Relaxed surfaces of KN12Ta2Ti4Sr4Na (P4/nmm)

Miller indices refer to the conventional cell with roughly a = 3.9 Å, c = 47.4 Å. A slab's termination, or an adsorbate's site, needn't be the most stable one. Unless it was free, the lattice is the bulk crystal's, which may come from another functional.

A (001) slab (2 K, 24 N, 2 Na, 8 Sr, 4 Ta and 8 Ti atoms), relaxed in r2SCAN:
48
Lattice="3.8962 0 0 0 3.8962 0 0 0 60.7458" pbc="T T F"
K 0.974 0.974 7.783
N 2.922 2.922 8.46
Ta 2.922 2.922 10.247
N 2.922 0.974 11.046
N 0.974 2.922 11.046
Ti 0.974 0.974 11.685
N 0.974 0.974 13.503
Sr 2.922 2.922 13.606
Sr 0.974 0.974 16.102
N 2.922 2.922 16.208
Ti 2.922 2.922 18.03
N 2.922 0.974 18.695
N 0.974 2.922 18.695
Ti 0.974 0.974 19.359
N 0.974 0.974 21.181
Sr 2.922 2.922 21.287
Sr 0.974 0.974 23.783
N 2.922 2.922 23.885
Ti 2.922 2.922 25.704
N 2.922 0.974 26.341
N 0.974 2.922 26.341
Ta 0.974 0.974 27.146
N 0.974 0.974 28.933
Na 2.922 2.922 29.435
Na 0.974 0.974 31.311
N 2.922 2.922 31.812
Ta 2.922 2.922 33.6
N 2.922 0.974 34.405
N 0.974 2.922 34.405
Ti 0.974 0.974 35.042
N 0.974 0.974 36.861
Sr 2.922 2.922 36.962
Sr 0.974 0.974 39.459
N 2.922 2.922 39.565
Ti 2.922 2.922 41.386
N 2.922 0.974 42.051
N 0.974 2.922 42.051
Ti 0.974 0.974 42.716
N 0.974 0.974 44.538
Sr 2.922 2.922 44.644
Sr 0.974 0.974 47.14
N 2.922 2.922 47.243
Ti 2.922 2.922 49.061
N 2.922 0.974 49.7
N 0.974 2.922 49.7
Ta 0.974 0.974 50.499
N 0.974 0.974 52.286
K 2.922 2.922 52.963

A (101) slab (6 K, 72 N, 6 Na, 24 Sr, 12 Ta and 24 Ti atoms), relaxed in r2SCAN with the first 58 atoms held:
144
Lattice="3.8962 0 0 0 47.5907 0 0 0 28.4911" pbc="T T F"
Sr 0.974 6.204 11.902
N 0.974 8.8 12.115
Sr 2.922 32.133 12.077
Ti 0.974 10.616 12.264
N 2.922 11.278 12.319
N 0.974 34.718 12.289
Ti 2.922 35.38 12.344
Sr 0.974 13.863 12.531
N 2.922 37.196 12.493
N 0.974 16.453 12.744
Sr 2.922 39.791 12.706
Ti 0.974 18.266 12.893
N 2.922 18.901 12.945
N 0.974 42.344 12.916
Ta 2.922 43.14 12.981
N 2.922 44.921 13.128
Na 0.974 21.984 13.198
K 2.922 0.242 13.367
N 0.974 24.352 13.393
Ta 0.974 26.134 13.539
N 0.974 3.493 13.634
N 2.922 26.935 13.605
Ti 2.922 4.129 13.686
N 2.922 5.942 13.835
Sr 0.974 29.485 13.814
Sr 2.922 8.533 14.048
N 0.974 32.08 14.027
Ti 0.974 33.896 14.177
N 2.922 34.558 14.231
N 0.974 11.118 14.26
Ti 2.922 11.781 14.315
Sr 0.974 37.143 14.443
N 2.922 13.597 14.464
Sr 2.922 16.192 14.677
N 0.974 39.735 14.656
Ti 0.974 41.548 14.805
N 0.974 18.742 14.886
N 2.922 42.184 14.857
Ta 2.922 19.543 14.952
N 2.922 21.325 15.099
K 0.974 45.435 15.124
Na 2.922 23.693 15.293
N 0.974 0.756 15.364
Ta 0.974 2.537 15.51
N 0.974 26.776 15.546
N 2.922 3.333 15.575
Ti 2.922 27.411 15.598
N 2.922 29.223 15.747
Sr 0.974 5.885 15.785
N 0.974 8.481 15.998
Sr 2.922 31.814 15.96
Ti 0.974 10.297 16.147
N 2.922 10.959 16.202
N 0.974 34.399 16.173
Ti 2.922 35.061 16.227
Sr 0.974 13.544 16.414
N 2.922 36.877 16.376
Sr 2.922 39.472 16.589
N 0.974 27.538 7.897
Ti 2.922 28.152 7.95
N 2.922 29.911 8.299
Sr 2.922 32.356 8.327
N 0.974 35.094 8.391
Ti 2.922 35.816 8.573
N 2.922 37.565 8.929
N 0.974 42.662 8.905
Sr 2.922 40.017 8.959
Ta 2.922 43.458 9.108
N 2.922 45.208 9.344
K 2.922 0.48 9.449
Ta 0.974 26.481 9.665
N 0.974 3.98 9.769
N 0.974 24.685 9.777
N 2.922 27.308 9.8
Ti 2.922 4.62 9.886
Na 0.974 22.404 9.913
Sr 0.974 29.778 9.92
N 0.974 32.429 10.054
Ti 0.974 34.257 10.228
N 2.922 6.363 10.25
Sr 2.922 8.797 10.331
N 2.922 34.926 10.338
N 0.974 11.437 10.372
Ti 2.922 12.16 10.562
Sr 0.974 37.451 10.599
N 0.974 40.103 10.702
N 0.974 19.013 10.847
N 2.922 13.932 10.883
Sr 2.922 16.343 10.935
Ti 0.974 41.92 10.87
N 2.922 42.576 10.918
Ta 2.922 19.743 11.125
N 2.922 21.536 11.191
K 0.974 45.751 11.216
N 0.974 1.118 11.279
Na 2.922 24.203 11.359
Ta 0.974 2.915 11.516
N 2.922 3.709 11.685
N 0.974 27.137 11.731
Ti 2.922 27.772 11.728
N 2.922 29.571 11.981
N 0.974 16.106 16.51
Ti 0.974 17.905 16.763
N 2.922 18.54 16.761
N 0.974 41.968 16.806
Ta 2.922 42.761 16.975
Na 0.974 21.474 17.132
N 2.922 44.559 17.212
N 0.974 24.141 17.3
K 2.922 47.517 17.275
Ta 0.974 25.934 17.366
N 0.974 3.101 17.573
Ti 2.922 3.757 17.621
N 2.922 26.664 17.644
Sr 0.974 29.334 17.556
N 0.974 31.745 17.608
N 2.922 5.574 17.789
Sr 2.922 8.226 17.892
Ti 0.974 33.517 17.929
N 2.922 34.24 18.119
N 0.974 10.75 18.153
Sr 0.974 36.88 18.16
N 0.974 39.313 18.241
Ti 2.922 11.42 18.263
N 2.922 13.247 18.437
Sr 2.922 15.899 18.572
Na 2.922 23.273 18.578
Ti 0.974 41.057 18.606
N 0.974 18.369 18.691
N 2.922 20.992 18.714
N 2.922 41.697 18.722
Ta 2.922 19.196 18.826
K 0.974 45.197 19.042
N 0.974 0.469 19.147
Ta 0.974 2.218 19.383
Sr 0.974 5.66 19.532
N 2.922 3.014 19.586
N 0.974 8.112 19.562
Ti 0.974 9.86 19.918
N 2.922 10.582 20.1
Sr 0.974 13.32 20.165
N 0.974 15.766 20.192
Ti 0.974 17.525 20.541
N 2.922 18.139 20.594

A (101) slab (6 K, 72 N, 6 Na, 24 Sr, 12 Ta and 24 Ti atoms), relaxed in r2SCAN with the first 56 atoms held:
144
Lattice="3.8962 0 0 0 47.5907 0 0 0 28.4331" pbc="T T F"
Sr 2.922 8.852 12.077
N 0.974 32.399 12.057
Ti 0.974 34.215 12.206
N 0.974 11.437 12.29
Ti 2.922 12.1 12.344
N 2.922 34.877 12.26
N 2.922 13.916 12.493
Sr 0.974 37.462 12.473
Sr 2.922 16.511 12.706
N 0.974 40.054 12.686
Ti 0.974 41.867 12.835
N 0.974 19.061 12.916
N 2.922 42.503 12.887
Ta 2.922 19.862 12.982
N 2.922 21.644 13.128
K 0.974 45.754 13.154
Na 2.922 24.012 13.323
N 0.974 1.075 13.393
Ta 0.974 2.856 13.539
N 2.922 3.652 13.605
N 0.974 27.095 13.576
Ti 2.922 27.73 13.628
Sr 0.974 6.204 13.814
N 2.922 29.542 13.777
N 0.974 8.8 14.028
Sr 2.922 32.133 13.99
Ti 0.974 10.616 14.177
N 2.922 11.278 14.231
N 0.974 34.718 14.202
Ti 2.922 35.38 14.256
Sr 0.974 13.863 14.443
N 2.922 37.196 14.406
Sr 2.922 39.791 14.619
N 0.974 16.453 14.656
Ti 0.974 18.266 14.805
N 0.974 42.344 14.828
N 2.922 18.901 14.857
Ta 2.922 43.14 14.894
N 2.922 44.921 15.04
Na 0.974 21.984 15.111
K 2.922 0.242 15.279
N 0.974 24.352 15.305
N 0.974 3.493 15.546
Ta 0.974 26.134 15.451
N 2.922 26.935 15.517
Ti 2.922 4.129 15.599
N 2.922 5.942 15.747
Sr 0.974 29.485 15.727
N 0.974 32.08 15.94
Sr 2.922 8.533 15.96
Ti 0.974 33.896 16.089
N 2.922 34.558 16.144
N 0.974 11.118 16.173
Ti 2.922 11.781 16.227
N 2.922 13.597 16.376
Sr 0.974 37.143 16.356
N 0.974 4.331 7.836
Ti 2.922 4.932 7.91
N 2.922 6.679 8.293
Sr 2.922 9.107 8.328
N 0.974 11.808 8.387
Ti 2.922 12.533 8.568
N 2.922 14.281 8.923
Sr 2.922 16.723 8.963
N 0.974 19.419 8.962
Ta 2.922 20.194 9.208
K 0.974 46.333 9.333
N 0.974 1.423 9.504
Ta 0.974 3.221 9.559
N 2.922 21.903 9.638
N 2.922 4.044 9.745
N 0.974 27.589 9.745
Ti 2.922 28.217 9.834
Sr 0.974 6.506 9.914
Na 2.922 24.211 9.953
N 0.974 9.155 10.068
Ti 0.974 10.979 10.234
N 2.922 29.956 10.206
N 2.922 11.65 10.338
Sr 2.922 32.39 10.28
N 0.974 35.034 10.315
Ti 2.922 35.759 10.503
Sr 0.974 14.159 10.598
N 0.974 16.792 10.699
N 2.922 37.529 10.825
N 0.974 42.575 10.773
Ti 0.974 18.605 10.889
Sr 2.922 39.949 10.883
N 2.922 19.21 10.951
Ta 2.922 43.326 11.035
N 2.922 45.117 11.006
K 2.922 0.762 11.324
Na 0.974 22.259 11.283
N 0.974 24.717 11.312
Ta 0.974 26.525 11.488
N 2.922 27.308 11.643
N 0.974 3.782 11.685
Ti 2.922 4.458 11.697
Sr 0.974 29.786 11.862
N 2.922 6.259 11.965
N 0.974 39.737 16.469
Sr 2.922 16.21 16.571
Ti 0.974 41.537 16.736
N 2.922 42.213 16.749
N 0.974 18.688 16.79
Ta 2.922 19.471 16.945
N 2.922 21.279 17.121
Na 2.922 23.736 17.15
K 0.974 45.234 17.11
N 0.974 0.879 17.428
Ta 0.974 2.669 17.398
N 0.974 26.785 17.482
Ti 2.922 27.391 17.545
Sr 0.974 6.047 17.55
N 0.974 8.467 17.608
N 2.922 3.42 17.661
N 2.922 29.204 17.734
Sr 2.922 31.837 17.835
Ti 0.974 10.237 17.93
N 2.922 10.962 18.118
N 0.974 34.346 18.096
Sr 0.974 13.606 18.153
N 0.974 16.04 18.227
Ti 2.922 35.016 18.2
N 2.922 36.841 18.365
Na 0.974 21.784 18.48
Sr 2.922 39.49 18.519
Ti 0.974 17.779 18.599
N 2.922 18.406 18.688
N 0.974 41.952 18.688
N 0.974 24.093 18.795
Ta 2.922 42.775 18.874
N 2.922 44.573 18.929
K 2.922 47.254 19.1
Ta 0.974 25.802 19.225
N 2.922 26.576 19.471
Sr 0.974 29.272 19.47
N 0.974 31.715 19.51
Ti 0.974 33.463 19.865
N 2.922 34.188 20.046
Sr 0.974 36.888 20.105
N 0.974 39.316 20.14
Ti 0.974 41.064 20.524
N 2.922 41.665 20.597

A (102) slab (6 K, 72 N, 6 Na, 24 Sr, 12 Ta and 24 Ti atoms), relaxed in r2SCAN with the first 60 atoms held:
144
Lattice="3.8962 0 0 0 48.0668 0 0 0 27.7096" pbc="T T F"
N 0.974 26.274 11.625
N 0.974 2.59 11.682
Ti 2.922 26.902 11.728
Ti 2.922 3.219 11.786
N 0.974 15.58 11.842
N 0.974 39.263 11.784
N 2.922 28.697 12.023
N 2.922 5.014 12.08
Ti 0.974 17.374 12.137
Ti 0.974 41.058 12.079
N 2.922 18.003 12.24
N 2.922 41.687 12.183
Sr 2.922 31.262 12.444
Sr 2.922 7.58 12.502
Na 0.974 21.055 12.742
K 0.974 44.906 12.712
N 0.974 10.14 12.923
N 0.974 33.821 12.865
Ti 2.922 10.796 13.03
Ti 2.922 34.477 12.972
N 0.974 23.4 13.127
N 0.974 47.789 13.185
N 2.922 12.594 13.326
N 2.922 36.275 13.268
Ta 0.974 25.164 13.417
Ta 0.974 1.485 13.475
N 2.922 25.958 13.547
N 2.922 2.274 13.604
Sr 2.922 15.163 13.748
Sr 2.922 38.845 13.69
Sr 0.974 4.801 14.02
Sr 0.974 28.482 13.962
N 0.974 41.372 14.105
N 0.974 17.688 14.163
Ta 2.922 42.16 14.235
Ta 2.922 18.481 14.293
N 0.974 7.37 14.442
N 0.974 31.052 14.384
N 2.922 43.923 14.524
N 2.922 20.245 14.583
Ti 0.974 9.168 14.737
Ti 0.974 32.85 14.679
N 2.922 9.824 14.845
N 2.922 33.505 14.787
Na 2.922 22.59 14.968
K 2.922 46.806 14.998
Sr 0.974 36.065 15.208
Sr 0.974 12.383 15.265
N 0.974 1.958 15.527
N 0.974 25.642 15.469
Ti 2.922 2.588 15.63
Ti 2.922 26.271 15.573
N 0.974 38.631 15.629
N 0.974 14.948 15.687
N 2.922 4.383 15.925
N 2.922 28.065 15.868
Ti 0.974 40.426 15.924
Ti 0.974 16.743 15.982
N 2.922 41.056 16.027
N 2.922 17.372 16.085
N 0.974 3.38 7.904
N 0.974 26.991 7.868
Ti 2.922 3.973 8.028
Ti 2.922 27.596 7.98
N 2.922 5.69 8.534
N 2.922 29.324 8.468
Sr 2.922 31.739 8.715
Sr 2.922 8.094 8.778
K 0.974 45.777 8.941
N 0.974 34.502 9.008
N 0.974 10.825 9.064
Ti 2.922 35.19 9.248
N 0.974 0.356 9.35
Ti 2.922 11.515 9.305
Ta 0.974 2.148 9.539
Na 0.974 21.705 9.48
N 0.974 23.983 9.508
Ta 0.974 25.785 9.541
N 2.922 2.943 9.789
N 2.922 13.233 9.812
N 2.922 26.594 9.75
N 2.922 36.909 9.753
Sr 2.922 15.603 10.044
Sr 2.922 39.287 9.992
Sr 0.974 29.043 10.086
N 0.974 41.932 10.086
Sr 0.974 5.382 10.152
N 0.974 18.282 10.16
Ta 2.922 42.657 10.404
N 0.974 8.038 10.518
Ta 2.922 18.984 10.493
N 0.974 31.708 10.451
N 2.922 44.444 10.522
N 2.922 20.766 10.704
Ti 0.974 9.836 10.834
Ti 0.974 33.51 10.77
N 2.922 34.177 10.934
N 2.922 10.503 10.992
Na 2.922 23.4 11.053
K 2.922 47.62 11.095
Sr 0.974 36.627 11.419
Sr 0.974 12.946 11.479
Sr 2.922 30.699 16.231
Sr 2.922 7.018 16.291
K 0.974 44.092 16.615
Na 0.974 20.246 16.657
N 0.974 33.142 16.718
N 0.974 9.468 16.775
Ti 2.922 10.135 16.94
Ti 2.922 33.809 16.876
N 0.974 22.879 17.005
Ta 0.974 24.661 17.216
N 2.922 35.608 17.191
N 0.974 47.268 17.188
Ta 0.974 0.989 17.306
N 2.922 11.937 17.258
N 2.922 25.363 17.549
N 2.922 1.713 17.624
Sr 2.922 14.602 17.624
Sr 2.922 38.263 17.557
Sr 0.974 4.358 17.717
Sr 0.974 28.042 17.666
N 0.974 30.412 17.897
N 0.974 40.702 17.921
N 0.974 6.737 17.957
N 0.974 17.051 17.96
Ta 2.922 17.861 18.169
N 2.922 19.663 18.201
Na 2.922 21.94 18.23
Ta 2.922 41.497 18.171
Ti 0.974 32.131 18.404
N 2.922 43.289 18.36
Ti 0.974 8.455 18.462
N 2.922 32.82 18.645
N 2.922 9.143 18.702
K 2.922 45.935 18.768
Sr 0.974 35.551 18.932
Sr 0.974 11.906 18.994
N 0.974 14.321 19.242
N 0.974 37.955 19.175
Ti 0.974 16.05 19.729
Ti 0.974 39.672 19.682
N 2.922 16.654 19.842
N 2.922 40.265 19.806

A (102) slab (6 K, 72 N, 6 Na, 24 Sr, 12 Ta and 24 Ti atoms), relaxed in r2SCAN with the first 52 atoms held:
144
Lattice="3.8962 0 0 0 48.0668 0 0 0 26.8801" pbc="T T F"
Sr 2.922 15.795 11.411
Sr 2.922 39.476 11.353
Sr 0.974 29.114 11.625
Sr 0.974 5.432 11.683
N 0.974 18.319 11.825
N 0.974 42.003 11.768
Ta 2.922 42.792 11.898
Ta 2.922 19.113 11.956
N 0.974 31.683 12.047
N 0.974 8.002 12.105
N 2.922 20.877 12.246
N 2.922 44.555 12.187
Ti 0.974 33.481 12.342
Ti 0.974 9.8 12.4
N 2.922 34.137 12.45
N 2.922 10.456 12.508
Na 2.922 23.222 12.631
K 2.922 47.437 12.661
Sr 0.974 13.015 12.928
Sr 0.974 36.697 12.87
N 0.974 26.274 13.132
N 0.974 2.59 13.19
Ti 2.922 26.902 13.236
Ti 2.922 3.219 13.293
N 0.974 15.58 13.35
N 0.974 39.263 13.292
N 2.922 28.697 13.53
N 2.922 5.014 13.588
Ti 0.974 17.374 13.645
Ti 0.974 41.058 13.587
N 2.922 18.003 13.748
N 2.922 41.687 13.69
Sr 2.922 7.58 14.01
Sr 2.922 31.262 13.952
Na 0.974 21.055 14.249
K 0.974 44.906 14.219
N 0.974 10.14 14.43
N 0.974 33.821 14.372
Ti 2.922 10.796 14.538
Ti 2.922 34.477 14.48
N 0.974 23.4 14.634
N 0.974 47.789 14.693
N 2.922 12.594 14.833
N 2.922 36.275 14.775
Ta 0.974 25.164 14.924
Ta 0.974 1.485 14.983
N 2.922 2.274 15.112
N 2.922 25.958 15.055
Sr 2.922 38.845 15.198
Sr 2.922 15.163 15.255
Sr 0.974 4.801 15.527
Sr 0.974 28.482 15.469
N 0.974 42.603 7.919
N 0.974 18.96 8.038
Sr 0.974 29.849 8.035
Sr 0.974 6.17 8.092
Ta 2.922 43.297 8.105
Ta 2.922 19.633 8.278
N 2.922 45.052 8.448
N 0.974 32.21 8.513
N 0.974 8.53 8.569
Ti 0.974 10.315 8.64
N 2.922 11.049 8.636
Ti 0.974 33.996 8.583
N 2.922 34.727 8.578
N 2.922 21.331 8.823
K 2.922 47.74 8.817
Sr 0.974 37.415 9.142
N 0.974 3.316 9.208
Sr 0.974 13.709 9.199
N 0.974 26.995 9.182
Na 2.922 23.534 9.342
Ti 2.922 27.465 9.419
Ti 2.922 3.789 9.467
N 2.922 29.316 9.521
N 2.922 5.641 9.577
Ti 0.974 41.566 9.646
Ti 0.974 17.846 9.721
N 0.974 39.754 9.701
N 0.974 16.037 9.764
N 2.922 42.324 9.873
N 2.922 18.541 9.962
Sr 2.922 8.256 10.218
Sr 2.922 31.938 10.161
K 0.974 45.334 10.316
Na 0.974 21.463 10.412
N 0.974 34.412 10.509
N 0.974 10.728 10.567
Ti 2.922 11.411 10.628
Ti 2.922 35.096 10.566
N 0.974 0.414 10.719
N 0.974 24.083 10.762
N 2.922 36.903 10.847
N 2.922 13.214 10.915
Ta 0.974 2.163 11.084
Ta 0.974 25.849 11.059
N 2.922 26.65 11.147
N 2.922 2.973 11.191
N 0.974 17.627 15.733
N 0.974 41.304 15.689
Ta 2.922 18.428 15.821
Ta 2.922 42.114 15.797
N 0.974 7.374 16.033
N 0.974 31.063 15.966
N 2.922 20.194 16.118
N 2.922 43.863 16.162
Ti 0.974 9.181 16.314
Ti 0.974 32.866 16.252
N 2.922 33.549 16.313
N 2.922 9.865 16.371
Na 2.922 22.814 16.469
K 2.922 47.01 16.564
Sr 0.974 12.339 16.719
Sr 0.974 36.021 16.662
N 0.974 25.736 16.918
N 0.974 1.953 17.007
N 2.922 28.24 17.116
Ti 2.922 2.711 17.235
N 2.922 4.523 17.179
Ti 2.922 26.431 17.159
N 0.974 38.636 17.303
N 0.974 14.961 17.359
Ti 0.974 40.488 17.413
Ti 0.974 16.812 17.461
Na 0.974 20.743 17.538
Sr 2.922 6.862 17.739
N 2.922 17.282 17.698
Sr 2.922 30.568 17.681
N 2.922 40.961 17.672
N 0.974 22.946 18.057
K 0.974 44.604 18.063
N 0.974 33.228 18.244
Ti 2.922 33.962 18.24
N 0.974 9.55 18.302
Ti 2.922 10.281 18.297
N 2.922 35.747 18.311
N 2.922 12.067 18.367
N 0.974 47.292 18.433
Ta 0.974 24.644 18.602
Ta 0.974 0.98 18.775
Sr 2.922 14.428 18.845
N 2.922 25.317 18.842
Sr 2.922 38.107 18.788
N 2.922 1.674 18.961

A (114) slab (8 K, 96 N, 8 Na, 32 Sr, 16 Ta and 32 Ti atoms), relaxed in r2SCAN with the first 78 atoms held:
192
Lattice="5.5101 0 0 0 48.6943 0 0 0 26.865" pbc="T T F"
Ta 0 17.775 11.361
Sr 2.755 6.392 11.544
Sr 2.755 30.392 11.463
N 0 30.496 11.488
N 0 6.496 11.568
N 1.378 1.153 11.741
N 4.133 1.153 11.741
N 1.378 25.156 11.661
N 4.133 25.156 11.661
N 0 43.513 11.684
N 0 19.517 11.765
K 2.755 44.172 11.837
Na 2.755 20.005 11.879
Ti 0 32.27 11.9
Ti 0 8.271 11.981
Ti 2.755 33.565 12.201
Ti 2.755 9.565 12.282
Na 0 21.831 12.303
K 0 46.358 12.345
N 2.755 22.319 12.416
N 1.378 40.682 12.44
N 4.133 40.682 12.44
N 1.378 16.68 12.52
N 4.133 16.68 12.52
N 2.755 47.017 12.498
N 2.755 35.34 12.613
Sr 0 35.444 12.637
N 2.755 11.34 12.694
Sr 0 11.444 12.718
Ta 2.755 24.06 12.821
Ta 2.755 0.063 12.902
Ti 0 25.465 13.147
Ti 0 1.463 13.227
Sr 2.755 37.876 13.202
N 0 37.977 13.226
Sr 2.755 13.877 13.283
N 0 13.976 13.306
N 1.378 32.606 13.392
N 4.133 32.606 13.392
N 1.378 8.606 13.473
N 4.133 8.606 13.473
N 0 3.235 13.639
N 0 27.236 13.559
Sr 2.755 27.336 13.582
Ti 0 39.749 13.638
Sr 2.755 3.336 13.663
Ti 0 15.748 13.718
Ta 2.755 17.152 14.044
Ta 2.755 41.149 13.963
Sr 0 29.768 14.147
Sr 0 5.768 14.228
N 2.755 29.872 14.171
N 2.755 5.872 14.252
N 1.378 24.532 14.345
N 4.133 24.532 14.345
N 1.378 0.53 14.425
N 4.133 0.53 14.425
N 2.755 18.893 14.449
N 2.755 42.89 14.367
K 0 43.548 14.52
Na 0 19.381 14.562
Ti 2.755 31.647 14.584
Ti 2.755 7.647 14.664
Ti 0 32.942 14.884
Ti 0 8.942 14.965
Na 2.755 21.208 14.986
K 2.755 45.735 15.028
N 0 21.696 15.1
N 1.378 40.059 15.124
N 4.133 40.059 15.124
N 1.378 16.057 15.204
N 4.133 16.057 15.204
N 0 46.393 15.181
N 0 34.716 15.297
Sr 2.755 34.821 15.321
N 0 10.717 15.377
Sr 2.755 10.821 15.402
Ta 0 23.437 15.504
Ti 0.032 2.664 8.042
Ti 0.092 26.592 7.955
N 0.174 28.381 8.165
N 0.057 4.464 8.259
N 4.235 9.671 8.329
Sr 2.874 28.496 8.33
N 3.847 34.115 8.298
Sr 2.801 4.477 8.451
Sr 0.12 30.936 8.679
Ta 2.755 42.207 8.696
Sr 0.045 6.949 8.8
Ta 2.743 18.254 8.871
N 3.048 30.912 8.906
N 2.76 43.99 8.937
N 2.888 6.964 9.043
N 1.391 25.812 8.997
N 4.234 25.965 9.032
N 1.36 1.941 9.085
N 4.191 1.989 9.095
Ti 2.973 32.752 9.232
K 0.002 44.727 9.166
Ti 2.955 8.758 9.348
N 2.704 19.992 9.311
N 1.14 33.233 9.288
Ti 5.169 34.414 9.531
Na 0.182 20.57 9.578
K 2.755 47.032 9.555
Ti 5.373 10.238 9.703
N 5.507 47.693 9.744
N 5.452 22.913 9.84
N 1.401 41.431 9.778
N 4.102 41.419 9.779
N 1.39 17.371 9.874
N 4.1 17.394 9.887
Na 2.943 22.341 9.89
Sr 2.594 36.116 9.878
Sr 2.737 12.126 10.07
Ta 0.006 0.733 10.222
N 5.418 12.016 10.161
Ta 0.015 24.686 10.167
N 5.456 36.136 10.158
Ti 2.778 26.097 10.411
Ti 2.763 2.111 10.522
Sr 5.45 38.533 10.491
N 1.394 9.258 10.609
Sr 5.49 14.509 10.571
N 2.741 14.546 10.744
N 1.431 33.183 10.711
N 2.721 38.589 10.65
N 4.171 33.241 10.828
N 4.141 9.234 10.886
N 2.752 27.859 10.888
Sr 0.017 27.96 10.89
Sr 0.007 3.949 11.019
N 2.756 3.878 10.986
Ti 2.738 40.356 10.963
Ti 2.748 16.333 11.053
Ta 5.505 41.787 11.243
Ta 0.002 48.124 15.614
Ti 2.755 24.87 15.802
Sr 0 37.297 15.8
Ti 2.763 0.864 15.892
Sr 5.503 13.268 15.931
N 2.755 37.33 15.906
N 2.753 13.343 15.979
N 1.371 7.985 16.062
N 2.762 26.668 16.122
N 2.775 2.653 16.208
N 1.38 31.961 16.177
N 4.133 31.955 16.186
N 4.118 7.956 16.339
Sr 0.004 26.654 16.267
Ti 2.755 39.115 16.331
Sr 0.024 2.701 16.358
Ti 2.746 15.112 16.437
Ta 0 40.485 16.636
Ta 5.501 16.512 16.695
N 0.007 29.246 16.742
N 0.096 5.198 16.785
Sr 2.759 29.047 16.752
Sr 2.776 5.079 16.874
N 5.466 18.282 17.038
Na 2.938 18.871 16.961
N 4.099 23.819 16.979
N 1.387 23.857 16.994
N 5.509 42.217 17.119
N 1.404 48.509 17.085
N 4.107 48.5 17.084
Ti 0.141 6.976 17.244
Ti 0.005 30.967 17.167
Na 0.189 20.633 17.284
K 2.754 42.887 17.284
Ti 2.753 32.435 17.505
Ti 2.557 8.457 17.598
N 2.693 21.229 17.559
K 5.507 45.189 17.696
N 1.345 39.253 17.783
N 4.165 39.253 17.783
N 2.626 10.253 17.906
N 1.32 15.267 17.851
N 4.158 15.308 17.853
N 2.755 34.17 17.852
N 2.75 45.942 17.933
Ta 2.737 22.966 17.997
Sr 0 34.354 17.997
Sr 5.468 10.274 18.137
Ta 2.753 47.725 18.169
Sr 2.755 36.804 18.408
Sr 2.711 12.736 18.502
N 1.281 7.541 18.618
N 0 36.755 18.596
N 5.46 12.775 18.677
Ti 0 38.564 18.82
Ti 5.482 14.579 18.895
